Relaxed structures from a DFT study of these cases:
- (2,4-dimethylpentadienyl)(ethylcyclopentadienyl)ruthenium adsorbed on a full inhibitor layer of bis(dimethylamino)dimethylsilane (bound by SiMe2(NMe2)2 → SiC4H12N* + C2H6N*; 1.1 per nm²) on bare TiN(100)
- the reaction [C2H6N]* + Ru(EtCp)(dmpd) → dmpd* + [C2H6N]Ru(EtCp) (Ru(EtCp)(dmpd) = (2,4-dimethylpentadienyl)(ethylcyclopentadienyl)ruthenium) at a full inhibitor layer of bis(dimethylamino)dimethylsilane (bound by SiMe2(NMe2)2 → SiC4H12N* + C2H6N*; 1.1 per nm²) on bare TiN(100)
- (2,4-dimethylpentadienyl)(ethylcyclopentadienyl)ruthenium adsorbed on a full inhibitor layer of bis(dimethylamino)dimethylsilane (bound by SiMe2(NMe2)2 → SiC4H12N* + C2H6N*; 1.1 per nm²), less one molecule per cell, on bare TiN(100)
- the reaction Ru(EtCp)(dmpd) → Ru(EtCp)* + dmpd* (Ru(EtCp)(dmpd) = (2,4-dimethylpentadienyl)(ethylcyclopentadienyl)ruthenium) at a full inhibitor layer of bis(dimethylamino)dimethylsilane (bound by SiMe2(NMe2)2 → SiC4H12N* + C2H6N*; 1.1 per nm²), less one molecule per cell, on bare TiN(100)
- the reaction [C2H6N]* + Ru(EtCp)(dmpd) → dmpd* + [C2H6N]Ru(EtCp)* (Ru(EtCp)(dmpd) = (2,4-dimethylpentadienyl)(ethylcyclopentadienyl)ruthenium) at a full inhibitor layer of bis(dimethylamino)dimethylsilane (bound by SiMe2(NMe2)2 → SiC4H12N* + C2H6N*; 1.1 per nm²), less one molecule per cell, on bare TiN(100)

They can include metastable forms and reference structures, such as a clean host or a free molecule. Learned potentials proposed many of the starting structures, and made any amorphous part.

A slab (C20H38N82RuSiTi80), relaxed in r2SCAN+rVV10 with the first 80 atoms held:
222
Lattice="13.3585 0 0 0 13.3585 0 0 0 27.5" pbc="T T F"
N 0 0 6
N 6.679 0 6
Ti 4.676 0.668 6
Ti 11.355 0.668 6
N 2.672 1.336 6
N 9.351 1.336 6
Ti 0.668 2.004 6
Ti 7.347 2.004 6
N 5.343 2.672 6
N 12.023 2.672 6
Ti 3.34 3.34 6
Ti 10.019 3.34 6
N 1.336 4.008 6
N 8.015 4.008 6
Ti 6.011 4.676 6
Ti 12.691 4.676 6
N 4.008 5.343 6
N 10.687 5.343 6
Ti 2.004 6.011 6
Ti 8.683 6.011 6
N 0 6.679 6
N 6.679 6.679 6
Ti 4.676 7.347 6
Ti 11.355 7.347 6
N 2.672 8.015 6
N 9.351 8.015 6
Ti 0.668 8.683 6
Ti 7.347 8.683 6
N 5.343 9.351 6
N 12.023 9.351 6
Ti 3.34 10.019 6
Ti 10.019 10.019 6
N 1.336 10.687 6
N 8.015 10.687 6
Ti 6.011 11.355 6
Ti 12.691 11.355 6
N 4.008 12.023 6
N 10.687 12.023 6
Ti 2.004 12.691 6
Ti 8.683 12.691 6
Ti 0 0 8.112
Ti 6.679 0 8.112
N 4.676 0.668 8.112
N 11.355 0.668 8.112
Ti 2.672 1.336 8.112
Ti 9.351 1.336 8.112
N 0.668 2.004 8.112
N 7.347 2.004 8.112
Ti 5.343 2.672 8.112
Ti 12.023 2.672 8.112
N 3.34 3.34 8.112
N 10.019 3.34 8.112
Ti 1.336 4.008 8.112
Ti 8.015 4.008 8.112
N 6.011 4.676 8.112
N 12.691 4.676 8.112
Ti 4.008 5.343 8.112
Ti 10.687 5.343 8.112
N 2.004 6.011 8.112
N 8.683 6.011 8.112
Ti 0 6.679 8.112
Ti 6.679 6.679 8.112
N 4.676 7.347 8.112
N 11.355 7.347 8.112
Ti 2.672 8.015 8.112
Ti 9.351 8.015 8.112
N 0.668 8.683 8.112
N 7.347 8.683 8.112
Ti 5.343 9.351 8.112
Ti 12.023 9.351 8.112
N 3.34 10.019 8.112
N 10.019 10.019 8.112
Ti 1.336 10.687 8.112
Ti 8.015 10.687 8.112
N 6.011 11.355 8.112
N 12.691 11.355 8.112
Ti 4.008 12.023 8.112
Ti 10.687 12.023 8.112
N 2.004 12.691 8.112
N 8.683 12.691 8.112
N 6.68 0.001 10.235
Ti 4.686 0.659 10.229
Ti 11.354 0.668 10.212
N 2.676 1.334 10.242
N 9.355 1.342 10.236
Ti 0.671 2.005 10.224
Ti 7.336 1.985 10.238
N 5.345 2.675 10.243
N 12.022 2.673 10.238
Ti 3.344 3.336 10.229
Ti 10.02 3.345 10.217
N 1.337 4.01 10.234
N 8.015 4.008 10.243
Ti 6.016 4.695 10.236
Ti 12.693 4.677 10.218
N 4.006 5.343 10.242
N 10.682 5.345 10.241
Ti 2.006 6.017 10.216
Ti 8.664 6.023 10.222
N 0 6.68 10.238
N 6.678 6.681 10.249
Ti 4.689 7.335 10.209
Ti 11.353 7.344 10.222
N 2.673 8.013 10.248
N 9.35 8.016 10.24
Ti 0.665 8.681 10.22
Ti 7.338 8.657 10.216
N 12.021 9.349 10.239
N 5.344 9.352 10.237
Ti 3.338 10.018 10.236
Ti 10.02 10.018 10.218
N 1.334 10.683 10.238
N 8.015 10.68 10.237
Ti 6.012 11.379 10.239
Ti 12.693 11.35 10.213
N 4.008 12.02 10.235
N 10.686 12.023 10.237
Ti 2.012 12.69 10.227
Ti 8.67 12.702 10.228
N 13.357 13.357 10.238
Ti 2.582 1.367 12.231
Ti 9.374 1.358 12.227
Ti 12.034 2.672 12.232
Ti 5.359 2.762 12.235
Ti 1.335 4.022 12.229
Ti 8.03 4.017 12.234
Ti 10.69 5.341 12.232
Ti 3.995 5.356 12.247
Ti 0.001 6.68 12.229
Ti 9.347 8.015 12.23
Ti 5.357 9.336 12.223
Ti 12.018 9.354 12.232
Ti 1.316 10.677 12.23
Ti 8.023 10.666 12.222
Ti 3.964 11.923 12.242
Ti 10.679 12.024 12.228
Ti 13.345 13.343 12.229
N 1.998 6.019 12.34
N 4.66 7.347 12.314
Ti 2.677 8.019 12.267
N 7.355 8.698 12.345
Ti 6.804 13.32 12.307
N 11.359 0.669 12.384
N 0.663 2.004 12.399
N 7.351 2.014 12.373
N 3.336 3.34 12.386
N 10.025 3.345 12.392
N 6.011 4.673 12.389
N 12.69 4.684 12.387
N 8.692 6.013 12.38
Ti 6.658 6.674 12.395
N 11.353 7.346 12.384
N 0.657 8.68 12.387
N 3.334 10.007 12.401
N 10.021 10.011 12.388
N 6.01 11.343 12.366
N 12.686 11.351 12.386
N 1.995 12.69 12.381
N 8.711 12.684 12.394
N 4.662 0.667 12.672
Si 4.9 0.452 14.377
H 1.992 4.801 14.464
N 6.614 13.34 14.631
C 6.466 7.088 14.693
H 5.841 7.976 14.721
H 3.847 11.474 14.669
H 7.339 1.96 14.86
H 5.148 2.887 14.921
H 7.14 4.207 14.918
H 7.513 7.311 14.898
H 6.234 11.261 14.853
H 3.839 8.242 14.981
H 7.936 11.744 14.988
H 8.546 0.685 15.068
C 3.806 12.48 15.11
H 2.762 12.802 15.086
C 6.904 12.029 15.231
C 7.503 0.966 15.265
C 4.586 2.032 15.312
H 3.53 2.31 15.252
H 2.064 7.904 15.344
C 5.972 5.952 15.352
C 3.098 7.569 15.402
C 2.153 5.198 15.476
C 3.319 6.157 15.488
C 7.003 4.92 15.746
C 4.64 5.575 15.652
H 1.229 5.697 15.775
H 7.974 5.375 15.944
H 4.566 4.556 16.018
H 2.324 4.346 16.134
H 4.096 12.339 16.156
H 6.82 12.069 16.324
H 7.363 0.985 16.353
H 4.857 1.932 16.368
H 6.696 4.34 16.618
H 3.652 9.976 16.872
N 5.192 8.568 17.005
H 5.289 10.659 17.035
Ru 3.881 6.97 17.33
H 6.97 7.515 17.331
H 7.149 9.275 17.263
C 4.623 9.843 17.355
C 6.496 8.456 17.612
H 1.109 6.738 18.057
H 2.596 4.488 18.329
H 4.476 9.988 18.446
C 2.099 6.67 18.483
C 2.878 5.485 18.634
H 6.492 8.518 18.719
H 6.87 5.813 18.812
H 5.132 4 18.967
C 2.843 7.76 19.045
H 2.51 8.781 19.143
C 4.105 5.817 19.294
C 4.077 7.212 19.537
C 5.156 4.828 19.683
C 6.565 5.396 19.772
H 4.874 7.784 19.988
H 7.278 4.622 20.06
H 6.626 6.195 20.514
H 4.877 4.392 20.651

A slab (C11H23N81SiTi80), relaxed in r2SCAN+rVV10 with the first 80 atoms held:
196
Lattice="13.3585 0 0 0 13.3585 0 0 0 27.5" pbc="T T F"
N 0 0 6
N 6.679 0 6
Ti 4.676 0.668 6
Ti 11.355 0.668 6
N 2.672 1.336 6
N 9.351 1.336 6
Ti 0.668 2.004 6
Ti 7.347 2.004 6
N 5.343 2.672 6
N 12.023 2.672 6
Ti 3.34 3.34 6
Ti 10.019 3.34 6
N 1.336 4.008 6
N 8.015 4.008 6
Ti 6.011 4.676 6
Ti 12.691 4.676 6
N 4.008 5.343 6
N 10.687 5.343 6
Ti 2.004 6.011 6
Ti 8.683 6.011 6
N 0 6.679 6
N 6.679 6.679 6
Ti 4.676 7.347 6
Ti 11.355 7.347 6
N 2.672 8.015 6
N 9.351 8.015 6
Ti 0.668 8.683 6
Ti 7.347 8.683 6
N 5.343 9.351 6
N 12.023 9.351 6
Ti 3.34 10.019 6
Ti 10.019 10.019 6
N 1.336 10.687 6
N 8.015 10.687 6
Ti 6.011 11.355 6
Ti 12.691 11.355 6
N 4.008 12.023 6
N 10.687 12.023 6
Ti 2.004 12.691 6
Ti 8.683 12.691 6
Ti 0 0 8.112
Ti 6.679 0 8.112
N 4.676 0.668 8.112
N 11.355 0.668 8.112
Ti 2.672 1.336 8.112
Ti 9.351 1.336 8.112
N 0.668 2.004 8.112
N 7.347 2.004 8.112
Ti 5.343 2.672 8.112
Ti 12.023 2.672 8.112
N 3.34 3.34 8.112
N 10.019 3.34 8.112
Ti 1.336 4.008 8.112
Ti 8.015 4.008 8.112
N 6.011 4.676 8.112
N 12.691 4.676 8.112
Ti 4.008 5.343 8.112
Ti 10.687 5.343 8.112
N 2.004 6.011 8.112
N 8.683 6.011 8.112
Ti 0 6.679 8.112
Ti 6.679 6.679 8.112
N 4.676 7.347 8.112
N 11.355 7.347 8.112
Ti 2.672 8.015 8.112
Ti 9.351 8.015 8.112
N 0.668 8.683 8.112
N 7.347 8.683 8.112
Ti 5.343 9.351 8.112
Ti 12.023 9.351 8.112
N 3.34 10.019 8.112
N 10.019 10.019 8.112
Ti 1.336 10.687 8.112
Ti 8.015 10.687 8.112
N 6.011 11.355 8.112
N 12.691 11.355 8.112
Ti 4.008 12.023 8.112
Ti 10.687 12.023 8.112
N 2.004 12.691 8.112
N 8.683 12.691 8.112
N -0.001 -0.001 10.238
N 6.678 0.003 10.24
Ti 4.683 0.658 10.231
Ti 11.354 0.668 10.211
N 2.677 1.337 10.243
N 9.353 1.342 10.236
Ti 0.671 2.005 10.223
Ti 7.334 1.984 10.237
N 5.344 2.676 10.248
N 12.024 2.673 10.237
Ti 3.349 3.347 10.234
Ti 10.022 3.344 10.216
N 1.338 4.009 10.241
N 8.012 4.006 10.242
Ti 6.006 4.699 10.241
Ti 12.693 4.678 10.215
N 10.682 5.345 10.238
Ti 2.015 6.009 10.219
Ti 8.662 6.021 10.217
N 0.002 6.679 10.237
N 6.681 6.678 10.25
Ti 4.695 7.321 10.217
Ti 11.352 7.345 10.22
N 2.675 8.014 10.236
N 9.35 8.017 10.237
Ti 0.658 8.682 10.213
Ti 7.34 8.655 10.216
N 5.345 9.348 10.237
N 12.019 9.351 10.236
Ti 3.341 10.026 10.227
Ti 10.021 10.02 10.216
N 1.333 10.683 10.233
N 8.015 10.681 10.238
Ti 6.013 11.383 10.24
Ti 12.691 11.353 10.211
N 4.009 12.022 10.229
N 10.685 12.024 10.237
Ti 2.014 12.689 10.229
Ti 8.668 12.703 10.23
N 4.005 5.343 10.255
Ti 2.581 1.371 12.231
Ti 9.374 1.359 12.227
Ti 12.034 2.673 12.231
Ti 5.359 2.764 12.24
Ti 1.336 4.022 12.234
Ti 8.03 4.007 12.232
Ti 10.691 5.341 12.226
Ti 0.001 6.681 12.227
Ti 2.662 8.032 12.221
Ti 9.351 8.02 12.226
Ti 5.363 9.332 12.216
Ti 12.02 9.354 12.229
Ti 1.312 10.681 12.222
Ti 8.024 10.669 12.222
Ti 3.963 11.916 12.24
Ti 10.678 12.025 12.229
Ti 13.346 13.343 12.228
Ti 3.984 5.356 12.312
N 4.671 7.366 12.326
Ti 6.803 13.331 12.316
N 11.359 0.67 12.385
N 0.661 2.006 12.401
N 7.352 2.015 12.371
N 3.332 3.336 12.388
N 10.026 3.345 12.391
N 6.012 4.67 12.392
N 12.69 4.683 12.387
N 1.988 6.025 12.362
N 8.7 6.01 12.355
Ti 6.687 6.653 12.408
N 11.353 7.347 12.383
N 0.658 8.682 12.384
N 7.355 8.695 12.352
N 3.332 10 12.39
N 10.021 10.013 12.388
N 6.012 11.342 12.372
N 12.685 11.353 12.385
N 1.993 12.69 12.383
N 8.709 12.686 12.401
N 4.653 0.663 12.664
Si 4.825 0.367 14.361
H 4.28 6.566 14.35
H 3.924 11.272 14.513
N 6.565 0.043 14.652
C 6.755 6.854 14.723
H 8.774 5.021 14.803
H 7.668 7.451 14.783
H 6.399 11.301 14.837
H 7.057 2.096 14.89
H 5.868 7.466 14.899
C 3.739 5.916 15.026
C 3.858 12.245 15.018
H 8.399 0.969 15.123
H 4.737 2.762 15.133
H 2.663 6.037 15.077
H 8.019 11.96 15.121
H 2.8 12.503 15.091
C 7.327 1.123 15.297
H 3.189 1.953 15.295
C 6.948 12.129 15.28
C 4.27 1.807 15.39
C 6.837 5.657 15.499
C 8.229 5.133 15.748
C 4.385 5.177 15.974
H 4.232 12.06 16.031
C 5.796 4.952 16.066
H 8.226 4.174 16.268
H 8.808 5.848 16.342
H 7.159 1.131 16.382
H 4.484 1.611 16.446
H 6.766 12.144 16.362
H 6.083 4.13 16.719
H 2.525 4.364 16.731
C 3.549 4.547 17.059
H 3.978 3.612 17.419
H 3.509 5.227 17.915
